Relaxed structures from a DFT study of the reaction Si-CH3 + CH3OH → Si-OCH3 + CH4 of one molecule with one Si-CH3 bond in organosilicate glass (SiCOH) with two methyl groups to three Si (modelled as Si27C18O45H54)

They can include metastable forms, forms that only their symmetry keeps from distorting, and reference structures, such as a clean host or a free molecule. Many lattices were held, and may come from another functional. Learned potentials proposed many of the starting structures, and made any amorphous part.

A cell of the film with the gas or its products, at a minimum along the reaction's path (19 C, 58 H, 46 O and 27 Si atoms), relaxed in r2SCAN+rVV10:
150
Lattice="12.579 0.0609 0.2249 0.062 11.8359 0.0011 0.2299 -0.0009 12.4264" pbc="T T T"
O 1.021 9.743 0.052
C 11.576 2.871 0.213
O 5.874 2.853 0.289
H 7.582 8.19 0.26
C 6.731 8.878 0.298
Si 2.509 9.145 0.321
O 8.276 11.312 0.276
H 3.119 4.132 0.403
O 12.016 0.127 0.511
Si 4.459 11.603 0.475
H 5.106 2.327 0.565
H 9.067 5.875 0.65
O 3.476 10.371 0.765
H 5.922 8.395 0.856
O 3.753 1.154 1.037
Si 2.308 1.912 1.046
H 7.437 1.716 1.086
C 10.937 9.404 1.099
Si 7.175 10.457 1.127
Si 12.402 10.497 1.123
H 7.598 3.49 1.19
H 5.489 4.733 1.169
H 10.704 6.191 1.25
H 6.037 6.41 1.234
C 6.899 2.652 1.264
H 11.799 3.065 1.269
C 2.597 3.705 1.264
O 5.846 11.397 1.267
H 1.653 4.242 1.403
H 2.09 6.949 1.391
H 9.974 4.598 1.474
C 9.767 5.672 1.469
H 10.051 9.933 1.453
C 2.466 7.929 1.703
H 11.097 8.524 1.729
C 5.444 5.654 1.758
H 4.408 5.995 1.773
H 3.458 7.795 2.143
O 1.39 1.328 2.235
H 3.216 3.871 2.15
H 6.485 2.63 2.279
O 0.347 10.73 2.43
H 9.164 1.724 2.548
H 1.814 8.308 2.499
O 7.767 10.204 2.621
O 8.614 7.736 3.031
Si 9.055 6.175 3.086
Si 0.557 0.311 3.164
O 7.74 5.259 3.407
Si 6.111 5.441 3.447
C 8.97 1.624 3.622
Si 8.325 9.174 3.749
H 8.522 0.638 3.777
O 11.741 1.089 3.76
H 2.824 5.277 3.782
H 10.65 9.995 3.814
H 8.241 2.391 3.903
H 1.076 5.219 4.097
O 5.468 4.149 4.204
O 10.148 5.954 4.285
O 5.772 6.762 4.35
O 1.425 0.027 4.499
Si 10.543 1.868 4.521
C 9.856 9.803 4.54
O 10.924 3.458 4.576
C 2.062 5.302 4.565
O 7.166 8.936 4.885
H 2.125 6.283 5.049
H 5.085 1.256 5.112
H 9.686 10.717 5.115
O 2.018 2.495 5.196
H 10.217 9.035 5.234
Si 10.423 4.784 5.371
H 6.768 1.66 5.496
Si 6.535 7.584 5.517
Si 1.7 1.011 5.753
C 5.726 1.822 5.795
Si 5.361 3.617 5.754
Si 2.33 3.981 5.815
O 10.476 1.338 6.067
O 7.737 6.69 6.146
O 9.069 4.438 6.198
O 3.874 3.978 6.337
O 11.59 5.249 6.402
H 7.487 11.011 6.438
O 2.935 0.466 6.632
O 0.398 1.008 6.699
O 6.444 4.427 6.662
O 5.479 7.888 6.688
H 5.602 1.404 6.797
Si 7.827 5.238 6.899
H 12.672 7.864 6.865
H 11.726 9.357 6.856
O 1.312 4.195 7.08
O 4.31 10.132 7.205
H 8.521 0.239 7.338
Si 11.483 1.503 7.325
H 8.897 10.337 7.271
C 8.107 11.091 7.337
C 12.144 8.578 7.505
Si 12.311 4.468 7.657
O 1.739 10.246 7.693
Si 3.107 11.088 7.696
O 11.535 3.038 7.823
Si 5.032 8.855 7.889
H 11.31 8.053 7.98
O 10.949 0.513 8.482
Si 0.668 9.332 8.5
C 8.109 5.468 8.699
O 6.305 9.38 8.737
H 4.293 2.775 8.848
Si 7.08 10.818 8.825
H 8.947 6.149 8.875
O 4.033 8.061 8.863
O 5.944 0.205 8.956
H 8.322 4.517 9.199
C 12.156 5.364 9.247
H 7.221 5.906 9.168
H 12.651 6.337 9.244
O 3.412 11.653 9.182
H 2.663 5.362 9.354
O 1.459 8.26 9.432
H 11.105 5.5 9.52
H 8.51 1.822 9.697
O 12.373 10.366 9.685
Si 4.635 0.58 9.852
C 4.361 2.392 9.874
Si 11.587 11.753 9.879
H 12.627 4.753 10.025
Si 2.902 7.733 9.979
O 7.947 10.737 10.195
C 2.864 5.919 10.275
H 3.415 2.625 10.374
H 5.169 2.92 10.389
O 12.502 1.057 10.501
H 3.834 5.586 10.662
C 8.358 1.66 10.771
O 10.368 11.45 10.88
H 7.333 1.943 11.024
H 2.098 5.651 11.011
Si 8.797 11.735 11.157
H 9.025 2.345 11.304
O 4.951 11.767 11.322
O 3.282 8.518 11.353
H 6.613 9.048 11.701
Si 12.752 1.399 12.07
O 1.776 1.578 12.063
H 12.032 3.776 12.07
H 10.973 9.071 12.5
H 10.73 2.684 12.563

A cell of the film with the gas or its products, at a minimum along the reaction's path (19 C, 58 H, 46 O and 27 Si atoms), relaxed in r2SCAN+rVV10:
150
Lattice="12.579 0.0609 0.2249 0.062 11.8359 0.0011 0.2299 -0.0009 12.4264" pbc="T T T"
C 11.63 2.918 0.209
O 1.066 9.842 0.193
H 8.605 2.142 0.327
O 8.306 10.909 0.348
H 3.116 4.135 0.421
Si 2.529 9.18 0.43
O 11.93 0.124 0.519
H 7.34 8.023 0.549
Si 4.468 11.602 0.582
H 6.877 2.002 0.73
C 6.501 8.718 0.656
H 9.011 5.881 0.795
Si 2.293 1.895 1.04
O 3.545 10.332 0.952
O 3.732 1.146 1.091
C 2.509 3.703 1.221
H 1.536 4.204 1.229
C 10.993 9.339 1.194
Si 12.376 10.536 1.205
H 11.652 2.999 1.302
H 6.108 5.932 1.26
H 5.775 8.278 1.348
Si 7.102 10.339 1.29
O 5.898 11.439 1.318
H 10.653 6.2 1.372
H 1.898 6.983 1.379
H 5.57 4.262 1.515
H 9.918 4.613 1.632
C 9.717 5.688 1.61
H 10.075 9.782 1.581
C 2.45 7.866 1.719
H 4.463 5.606 1.816
H 11.255 8.474 1.814
C 5.503 5.285 1.902
H 3.451 7.546 2.023
O 1.33 1.379 2.23
H 2.998 3.907 2.177
O 0.234 10.827 2.523
H 9.121 1.811 2.555
H 1.951 8.254 2.614
O 7.731 10.236 2.779
Si 0.512 0.411 3.218
Si 9.021 6.214 3.228
O 8.502 7.748 3.155
C 8.928 1.598 3.613
O 7.759 5.245 3.604
Si 6.126 5.336 3.63
H 8.603 0.556 3.677
O 11.735 1.244 3.857
H 8.102 2.242 3.933
Si 8.214 9.173 3.9
H 2.952 5.275 3.966
H 10.555 9.855 4.002
H 1.213 5.367 4.318
O 10.136 6.08 4.419
O 5.682 6.716 4.394
O 1.441 0.122 4.509
O 5.548 4.087 4.49
Si 10.454 1.938 4.569
O 10.723 3.546 4.652
C 9.747 9.741 4.732
C 2.212 5.364 4.765
O 6.952 8.973 4.926
H 2.373 6.334 5.248
O 2.073 2.557 5.308
H 9.628 10.687 5.265
H 5.233 1.258 5.542
Si 10.386 4.891 5.491
H 10.062 8.979 5.454
Si 6.345 7.619 5.569
Si 1.678 1.067 5.799
H 6.907 1.726 5.901
Si 2.392 4.01 5.996
O 10.369 1.397 6.112
Si 5.428 3.642 6.065
C 5.862 1.869 6.197
O 7.594 6.83 6.236
O 9.07 4.68 6.416
O 11.651 5.261 6.44
H 7.354 10.893 6.504
O 0.316 1.068 6.647
O 3.911 3.965 6.591
O 2.84 0.47 6.736
O 5.232 7.919 6.694
O 6.455 4.553 6.949
H 12.669 7.972 7.042
H 11.663 9.425 6.978
Si 7.799 5.452 7.091
H 5.757 1.488 7.215
O 1.321 4.207 7.223
Si 11.42 1.536 7.341
H 8.595 9.905 7.282
O 4.025 10.088 7.422
C 7.989 10.811 7.391
H 8.666 11.668 7.413
C 12.068 8.658 7.647
Si 12.306 4.481 7.73
H 8.72 2.905 7.905
O 11.508 3.06 7.871
Si 2.935 11.18 7.896
Si 4.803 8.792 7.982
O 1.49 10.486 8.036
H 11.225 8.094 8.059
O 10.92 0.503 8.472
Si 0.465 9.437 8.732
H 8.379 1.412 8.803
C 8.098 5.926 8.842
O 6.1 9.268 8.83
C 8.396 2.497 8.861
H 8.91 6.659 8.896
O 3.835 7.919 8.926
Si 6.956 10.664 8.892
O 5.879 0.091 9.027
H 7.393 2.848 9.106
H 4.587 2.876 9.151
H 7.201 6.412 9.243
C 12.049 5.395 9.298
H 12.556 6.361 9.324
O 3.344 11.838 9.31
H 8.349 5.078 9.482
H 10.979 5.554 9.466
H 9.099 2.796 9.643
H 2.379 5.387 9.635
O 1.307 8.379 9.638
O 12.02 10.345 9.912
Si 4.654 0.57 9.989
Si 11.399 11.839 9.954
C 4.569 2.398 10.137
H 12.429 4.79 10.128
Si 2.742 7.771 10.122
O 7.87 10.598 10.238
O 12.429 1.061 10.525
C 2.599 5.983 10.526
H 3.628 2.684 10.618
H 5.404 2.789 10.727
H 3.554 5.631 10.932
O 10.097 11.851 10.902
H 1.821 5.792 11.272
Si 8.56 11.587 11.309
O 7.647 1.134 11.353
O 3.266 8.61 11.417
O 4.9 11.652 11.413
H 7.644 3.12 11.865
Si 12.729 1.386 12.091
O 1.763 1.494 12.068
H 6.25 8.827 12.103
H 12.324 3.819 12.222
C 7.82 2.147 12.337
H 10.814 2.909 12.313
H 11.026 8.989 12.602

A cell of the film after the reaction, with the volatile product taken out (18 C, 54 H, 46 O and 27 Si atoms), relaxed in r2SCAN+rVV10:
145
Lattice="12.579 0.0609 0.2249 0.062 11.8359 0.0011 0.2299 -0.0009 12.4264" pbc="T T T"
C 11.447 2.732 0.259
O 1.009 9.543 0.301
H 7.433 8.192 0.375
O 8.207 11.186 0.415
C 6.561 8.847 0.483
Si 2.583 9.189 0.477
O 12.159 11.846 0.511
H 2.906 4.271 0.566
Si 4.436 11.762 0.572
H 7.615 1.892 0.824
H 9.093 5.871 0.8
O 3.383 10.565 0.782
O 3.733 1.312 1.112
Si 2.247 1.972 1.114
H 5.816 8.323 1.089
C 10.879 9.397 1.207
Si 12.391 10.424 1.247
H 11.556 2.863 1.342
H 6.062 6.08 1.261
Si 7.052 10.429 1.288
C 2.368 3.78 1.381
H 10.723 6.133 1.439
O 5.785 11.45 1.406
H 1.371 4.225 1.458
H 5.543 4.396 1.458
H 10.005 9.968 1.521
H 9.936 4.561 1.643
C 9.765 5.642 1.635
H 2.378 7.049 1.686
H 4.424 5.715 1.819
C 5.467 5.404 1.883
C 2.799 8.038 1.899
H 10.982 8.522 1.856
H 3.845 7.912 2.191
O 1.34 1.308 2.273
H 2.9 3.976 2.315
H 9.158 1.819 2.583
O 0.266 10.74 2.556
H 2.268 8.447 2.767
O 7.651 10.178 2.776
O 8.556 7.721 3.141
Si 9.029 6.171 3.234
Si 0.519 0.331 3.251
C 8.943 1.638 3.643
O 7.731 5.235 3.568
Si 6.101 5.371 3.608
H 8.547 0.622 3.727
O 11.723 1.14 3.874
H 8.165 2.346 3.949
Si 8.254 9.148 3.879
H 10.565 10 3.904
H 2.879 5.349 4.004
H 1.121 5.305 4.27
O 5.476 4.098 4.398
O 5.716 6.723 4.449
O 10.104 6.003 4.457
O 1.423 0.054 4.567
Si 10.487 1.897 4.598
C 9.788 9.801 4.646
O 10.842 3.493 4.677
C 2.095 5.35 4.766
O 7.111 8.888 5.022
H 5.023 1.214 5.235
H 9.614 10.716 5.218
O 1.985 2.518 5.289
H 2.162 6.308 5.294
H 10.175 9.043 5.337
Si 10.377 4.806 5.515
H 6.714 1.58 5.615
Si 6.43 7.559 5.648
Si 1.645 1.033 5.836
C 5.678 1.746 5.931
Si 5.339 3.545 5.936
Si 2.313 3.974 5.966
O 10.374 1.367 6.143
O 7.586 6.655 6.34
O 9.03 4.468 6.354
O 3.85 3.923 6.509
O 11.567 5.239 6.533
H 7.461 10.959 6.522
O 0.3 1.025 6.712
O 2.836 0.502 6.782
H 0.233 7.842 6.819
O 5.335 7.941 6.763
H 5.559 1.301 6.921
O 6.419 4.329 6.869
H 11.765 9.325 6.967
Si 7.766 5.205 7.077
O 1.276 4.16 7.22
H 8.495 0.192 7.417
Si 11.399 1.502 7.393
O 4.12 10.142 7.398
H 8.852 10.284 7.384
C 8.071 11.05 7.426
C 12.187 8.572 7.643
Si 12.272 4.442 7.786
O 11.473 3.023 7.933
Si 2.993 11.18 7.909
H 11.358 7.984 8.049
Si 4.915 8.874 8.008
O 1.577 10.431 8.023
O 10.891 0.483 8.536
Si 0.557 9.383 8.727
O 6.21 9.406 8.823
H 4.198 2.859 8.937
C 8.075 5.432 8.874
Si 7.023 10.828 8.904
O 5.909 0.232 9.005
H 8.886 6.148 9.043
O 3.961 8.032 8.992
H 8.343 4.482 9.348
O 3.392 11.798 9.349
C 12.115 5.331 9.381
H 7.178 5.823 9.366
H 12.617 6.301 9.383
H 2.535 5.406 9.561
H 11.063 5.476 9.645
O 1.405 8.356 9.661
C 4.467 2.511 9.941
O 12.099 10.3 9.877
Si 4.667 0.687 9.952
Si 11.46 11.781 9.979
H 5.391 3.019 10.234
H 12.574 4.716 10.162
Si 2.85 7.778 10.15
O 7.888 10.775 10.281
O 12.495 1.009 10.536
C 2.755 5.971 10.473
H 3.661 2.812 10.617
H 3.719 5.62 10.856
O 10.214 11.717 10.994
O 8.017 1.423 11.216
H 1.987 5.735 11.216
Si 8.64 11.741 11.335
O 4.965 0.085 11.432
O 3.329 8.564 11.494
H 6.367 9.015 11.913
Si 12.74 1.341 12.112
O 1.742 1.627 12.114
H 8.028 3.267 12.124
H 6.483 2.381 12.222
H 11.925 3.681 12.202
C 7.573 2.28 12.263
H 10.624 2.512 12.474
H 10.933 9.049 12.609

A cell of the film after the reaction, with the volatile product taken out (18 C, 54 H, 46 O and 27 Si atoms), relaxed in r2SCAN+rVV10:
145
Lattice="12.579 0.0609 0.2249 0.062 11.8359 0.0011 0.2299 -0.0009 12.4264" pbc="T T T"
C 11.444 2.702 0.284
H 7.474 8.206 0.338
O 1.008 9.482 0.335
C 6.593 8.85 0.442
O 8.2 11.213 0.416
Si 2.595 9.178 0.489
O 12.213 11.82 0.492
H 2.934 4.277 0.597
Si 4.432 11.761 0.569
H 7.637 1.922 0.82
H 9.055 5.833 0.809
O 3.354 10.584 0.762
H 5.843 8.307 1.024
O 3.743 1.314 1.117
Si 2.259 1.979 1.122
C 10.867 9.416 1.204
H 6.094 6.096 1.275
Si 7.055 10.425 1.275
Si 12.404 10.406 1.252
H 11.564 2.835 1.366
C 2.397 3.782 1.411
H 10.695 6.093 1.424
O 5.771 11.424 1.407
H 1.405 4.238 1.502
H 5.571 4.412 1.452
H 10.006 10.01 1.514
C 9.737 5.609 1.637
H 9.904 4.529 1.653
H 2.439 7.059 1.735
H 4.446 5.729 1.803
H 10.941 8.536 1.849
C 5.488 5.416 1.883
C 2.862 8.052 1.92
H 3.917 7.933 2.182
O 1.342 1.307 2.271
H 2.939 3.96 2.343
H 9.161 1.795 2.586
O 0.273 10.736 2.56
H 2.357 8.471 2.798
O 7.653 10.162 2.762
O 8.553 7.705 3.138
Si 9.023 6.154 3.239
Si 0.526 0.329 3.25
C 8.947 1.625 3.648
O 7.726 5.223 3.595
Si 6.096 5.371 3.616
H 8.549 0.611 3.741
O 11.727 1.134 3.875
H 8.171 2.337 3.948
Si 8.255 9.136 3.87
H 10.569 9.989 3.894
H 2.88 5.356 4.018
H 1.122 5.314 4.283
O 5.45 4.099 4.391
O 10.107 5.994 4.455
O 5.715 6.719 4.464
O 1.431 0.058 4.567
Si 10.491 1.889 4.602
C 9.79 9.792 4.635
O 10.845 3.485 4.679
C 2.096 5.356 4.78
O 7.116 8.884 5.018
H 5.033 1.213 5.219
H 9.612 10.709 5.202
O 1.982 2.522 5.295
H 2.165 6.312 5.311
H 10.176 9.038 5.332
Si 10.382 4.799 5.516
H 6.719 1.587 5.614
Si 6.436 7.56 5.654
Si 1.649 1.034 5.838
C 5.68 1.746 5.922
Si 5.333 3.543 5.93
Si 2.312 3.976 5.976
O 10.38 1.359 6.146
O 7.595 6.658 6.346
O 9.037 4.466 6.359
O 3.849 3.919 6.517
O 11.574 5.233 6.531
H 7.457 10.963 6.516
O 0.304 1.018 6.716
O 2.841 0.504 6.782
H 0.233 7.844 6.833
O 5.348 7.948 6.773
H 5.556 1.297 6.91
O 6.421 4.33 6.851
H 11.763 9.325 6.984
Si 7.768 5.203 7.075
O 1.278 4.16 7.232
H 8.497 0.199 7.402
Si 11.404 1.497 7.398
O 4.128 10.146 7.407
H 8.852 10.291 7.376
C 8.072 11.058 7.417
C 12.19 8.575 7.659
Si 12.273 4.44 7.79
O 11.477 3.019 7.934
Si 3 11.185 7.913
Si 4.926 8.881 8.018
O 1.585 10.436 8.029
H 11.364 7.988 8.072
O 10.896 0.482 8.544
Si 0.567 9.389 8.737
O 6.22 9.419 8.832
H 4.202 2.869 8.943
C 8.061 5.415 8.877
Si 7.032 10.843 8.903
O 5.916 0.245 9.004
O 3.976 8.037 9.003
H 8.866 6.134 9.061
H 8.332 4.462 9.343
C 12.107 5.335 9.381
H 7.158 5.795 9.366
H 12.62 6.299 9.387
O 3.398 11.809 9.352
H 2.534 5.41 9.554
H 11.054 5.493 9.633
O 1.418 8.364 9.669
C 4.475 2.52 9.945
O 12.112 10.308 9.889
Si 4.674 0.696 9.953
Si 11.472 11.788 9.989
H 5.401 3.027 10.235
H 12.549 4.716 10.17
Si 2.861 7.778 10.156
O 7.904 10.799 10.276
O 12.507 1.021 10.536
C 2.756 5.969 10.469
H 3.673 2.823 10.626
H 3.718 5.61 10.851
O 10.229 11.726 11.008
O 8.042 1.45 11.214
H 1.986 5.735 11.211
Si 8.651 11.762 11.336
O 4.975 0.091 11.433
O 3.34 8.553 11.506
H 6.415 9.029 11.867
Si 12.761 1.337 12.116
O 1.756 1.654 12.116
H 7.995 3.296 12.113
H 6.481 2.359 12.227
H 11.896 3.656 12.225
C 7.575 2.296 12.26
H 10.624 2.46 12.512
H 10.919 9.079 12.603

A cell of the film after the gas was taken out (18 C, 54 H, 45 O and 27 Si atoms), relaxed in r2SCAN+rVV10:
144
Lattice="12.579 0.0609 0.2249 0.062 11.8359 0.0011 0.2299 -0.0009 12.4264" pbc="T T T"
O 1.046 9.521 0.154
H 7.518 8.18 0.254
C 6.649 8.841 0.338
Si 2.62 9.166 0.329
O 8.266 11.209 0.261
O 12.229 11.844 0.342
H 3.018 4.253 0.408
Si 4.465 11.731 0.445
H 9.147 5.869 0.666
O 3.415 10.535 0.678
H 5.892 8.331 0.943
O 3.78 1.282 1.002
Si 2.309 1.971 0.968
H 6.132 6.081 1.124
C 10.913 9.424 1.07
Si 7.123 10.435 1.129
Si 12.441 10.427 1.093
H 11.696 2.877 1.22
C 2.452 3.78 1.216
O 5.833 11.428 1.244
H 1.461 4.244 1.264
H 5.651 4.386 1.318
H 10.777 6.165 1.292
H 10.054 10.01 1.4
H 10.018 4.583 1.515
C 9.829 5.66 1.498
H 2.393 6.999 1.482
C 5.547 5.392 1.741
H 4.498 5.681 1.669
C 2.828 7.977 1.719
H 11.012 8.547 1.716
H 3.875 7.829 1.996
O 1.36 1.343 2.115
H 2.966 3.978 2.16
H 9.156 1.812 2.449
O 0.325 10.753 2.398
H 2.31 8.369 2.602
O 7.72 10.193 2.622
O 8.619 7.734 3.016
Si 0.563 0.346 3.092
Si 9.097 6.185 3.099
O 7.802 5.244 3.436
C 8.971 1.649 3.517
Si 6.171 5.378 3.468
H 8.566 0.639 3.623
O 11.757 1.134 3.723
Si 8.311 9.169 3.736
H 8.207 2.367 3.833
H 10.627 10.009 3.783
H 2.943 5.351 3.871
H 1.188 5.32 4.152
O 5.547 4.116 4.276
O 10.178 6.01 4.316
O 5.781 6.739 4.293
O 1.481 0.078 4.399
Si 10.529 1.901 4.451
O 10.896 3.493 4.53
C 9.838 9.821 4.517
C 2.166 5.36 4.64
O 7.155 8.919 4.871
H 5.122 1.24 5.12
H 9.663 10.742 5.079
O 2.071 2.529 5.155
H 2.245 6.32 5.164
H 10.211 9.065 5.218
Si 10.448 4.81 5.37
H 6.804 1.613 5.533
Si 6.498 7.575 5.489
Si 1.711 1.041 5.678
C 5.761 1.776 5.827
Si 5.414 3.574 5.817
Si 2.388 3.984 5.84
O 10.427 1.371 5.998
O 9.106 4.485 6.224
O 7.675 6.679 6.156
O 3.923 3.944 6.388
O 11.648 5.233 6.381
H 7.477 10.986 6.393
O 0.362 1.034 6.55
O 2.893 0.482 6.617
O 5.417 7.923 6.628
O 6.495 4.369 6.744
H 0.19 7.812 6.689
H 5.624 1.333 6.816
Si 7.845 5.247 6.927
H 11.744 9.311 6.857
O 1.345 4.156 7.091
Si 11.462 1.504 7.24
O 4.173 10.115 7.224
H 8.864 10.289 7.244
H 8.53 0.198 7.29
C 8.092 11.063 7.295
C 12.177 8.559 7.527
Si 12.339 4.44 7.644
Si 3.034 11.142 7.726
O 11.535 3.023 7.789
O 1.617 10.388 7.811
Si 4.968 8.859 7.86
H 11.352 7.99 7.968
O 10.959 0.484 8.384
Si 0.601 9.372 8.567
C 8.154 5.537 8.715
O 6.242 9.411 8.695
H 4.262 2.832 8.777
O 4.01 8.014 8.837
Si 7.053 10.831 8.781
O 5.939 0.24 8.898
H 8.965 6.259 8.853
H 8.421 4.612 9.236
C 12.167 5.332 9.236
H 7.258 5.952 9.19
H 12.668 6.302 9.242
O 3.411 11.738 9.182
H 2.584 5.402 9.427
H 11.113 5.476 9.491
O 1.457 8.348 9.496
O 12.188 10.319 9.735
Si 4.655 0.654 9.813
C 4.409 2.472 9.802
Si 11.53 11.791 9.832
H 8.078 2.05 10.03
H 12.62 4.717 10.022
Si 2.899 7.776 9.998
H 5.265 3.009 10.226
O 7.927 10.78 10.15
C 2.799 5.971 10.338
O 12.555 1.034 10.384
H 3.512 2.732 10.372
H 3.761 5.62 10.728
O 10.281 11.718 10.84
C 8.037 1.682 11.062
H 2.027 5.739 11.078
Si 8.699 11.776 11.179
O 4.946 0.051 11.294
O 3.374 8.579 11.332
H 7.004 1.76 11.412
Si 0.241 1.285 11.737
H 8.646 2.345 11.685
H 6.47 8.995 11.76
O 1.826 1.614 11.957
H 12.044 3.698 12.079
H 10.732 2.55 12.381
H 10.943 9.082 12.475
C 11.792 2.751 12.566

A cell of the film with the gas or its products, at a minimum along the reaction's path (19 C, 58 H, 46 O and 27 Si atoms), relaxed in r2SCAN+rVV10:
150
Lattice="12.579 0.0609 0.2249 0.062 11.8359 0.0011 0.2299 -0.0009 12.4264" pbc="T T T"
O 1.005 9.965 0.151
Si 2.522 9.408 0.293
Si 4.44 0.066 0.431
H 2.547 4.239 0.38
H 7.222 8.23 0.414
O 8.269 11.091 0.372
C 6.395 8.937 0.545
H 10.531 2.564 0.625
H 8.735 5.839 0.561
O 3.525 10.637 0.597
O 11.768 0.132 0.661
O 3.678 1.394 0.96
Si 2.14 1.918 1.076
H 5.753 6.218 1.109
H 10.368 6.276 1.087
H 5.662 8.484 1.218
C 10.987 9.253 1.156
Si 12.301 10.526 1.24
C 2.158 3.74 1.274
H 5.291 4.516 1.287
Si 7.027 10.516 1.256
O 5.845 11.647 1.299
H 9.745 4.646 1.39
C 9.475 5.706 1.358
H 1.158 4.128 1.491
H 2.051 7.279 1.451
H 10.019 9.655 1.459
C 5.191 5.514 1.73
H 4.138 5.795 1.69
C 2.595 8.201 1.684
H 11.234 8.402 1.8
H 3.619 7.933 1.956
H 2.807 3.998 2.114
O 1.405 1.236 2.344
H 8.957 1.508 2.588
H 2.129 8.646 2.571
O 0.183 10.752 2.569
O 7.604 10.303 2.757
Si 8.797 6.222 2.986
O 8.361 7.786 2.956
Si 0.42 0.353 3.258
O 7.494 5.305 3.348
Si 5.872 5.467 3.437
C 8.799 1.546 3.672
H 2.701 5.306 3.711
O 11.623 1.21 3.757
Si 8.165 9.181 3.785
H 10.532 9.849 3.815
H 8.063 2.331 3.875
H 8.368 0.586 3.964
H 0.953 5.396 4.029
O 5.253 4.198 4.24
O 9.894 6.016 4.175
O 5.541 6.821 4.3
Si 10.381 1.919 4.522
O 10.666 3.526 4.504
C 1.945 5.414 4.491
C 9.75 9.692 4.563
O 1.18 0.099 4.668
H 2.086 6.401 4.946
O 7.004 8.947 4.912
H 4.854 1.278 5.101
O 1.686 2.638 5.241
H 10.091 8.897 5.236
H 9.653 10.608 5.152
Si 10.178 4.865 5.276
H 6.535 1.713 5.447
Si 6.271 7.635 5.503
C 5.499 1.844 5.776
Si 5.125 3.639 5.774
Si 2.097 4.128 5.794
Si 1.472 1.156 5.857
O 10.364 1.442 6.093
O 8.833 4.526 6.126
O 7.4 6.714 6.213
H 12.689 9.516 6.211
O 3.635 4.026 6.343
O 11.36 5.386 6.25
H 1.337 8.249 6.393
H 7.689 10.783 6.531
O 5.165 8.059 6.592
O 2.779 0.7 6.675
O 6.219 4.404 6.709
C 0.405 8.714 6.737
H 5.419 1.405 6.773
O 0.22 1.138 6.876
Si 7.592 5.247 6.904
O 1.079 4.496 7.021
H 12.216 7.996 6.992
O 4.184 10.374 7.279
Si 11.295 1.704 7.397
H 8.9 9.846 7.416
C 8.269 10.74 7.458
H 8.916 11.619 7.498
Si 12.066 4.719 7.583
O 11.328 3.271 7.769
Si 3.123 11.456 7.844
Si 4.823 9 7.852
O 1.765 10.714 8.239
Si 0.677 9.523 8.363
O 10.719 0.826 8.628
H 2.5 3.386 8.689
C 7.952 5.418 8.699
H 11.01 6.61 8.727
O 6.132 9.374 8.725
O 3.77 8.213 8.778
O 6.198 0.228 8.909
H 1.542 1.895 8.886
H 4.753 3.153 8.899
H 8.742 6.155 8.872
Si 7.115 10.674 8.871
C 11.732 5.838 9.01
O 3.618 0.377 9.149
H 8.281 4.466 9.13
O 11.893 10.283 9.125
H 7.06 5.753 9.239
H 12.632 6.355 9.35
C 1.892 2.796 9.382
H 2.417 5.587 9.411
O 1.232 8.46 9.474
Si 5.013 0.879 9.812
C 5.169 2.716 9.811
O 0.718 3.502 9.79
Si 11.393 11.674 9.773
H 6.22 3.009 9.867
H 11.319 5.274 9.85
H 8.283 1.829 10.039
Si 2.7 7.951 9.968
H 2.483 2.496 10.248
H 1.002 4.315 10.228
C 2.646 6.146 10.325
O 7.833 10.543 10.322
O 12.521 0.616 10.545
H 4.65 3.163 10.665
H 3.612 5.796 10.702
O 10.256 11.315 10.848
C 8.24 1.501 11.082
H 1.888 5.937 11.091
O 5.099 0.268 11.313
O 3.175 8.76 11.29
Si 8.709 11.548 11.258
H 11.02 3.052 11.353
H 7.253 1.729 11.491
H 8.971 2.084 11.65
Si 12.567 1.253 12.046
H 6.154 9.09 11.995
O 1.56 1.469 12.162
C 11.516 2.757 12.282
H 12.118 3.611 12.605
H 11.118 8.895 12.551
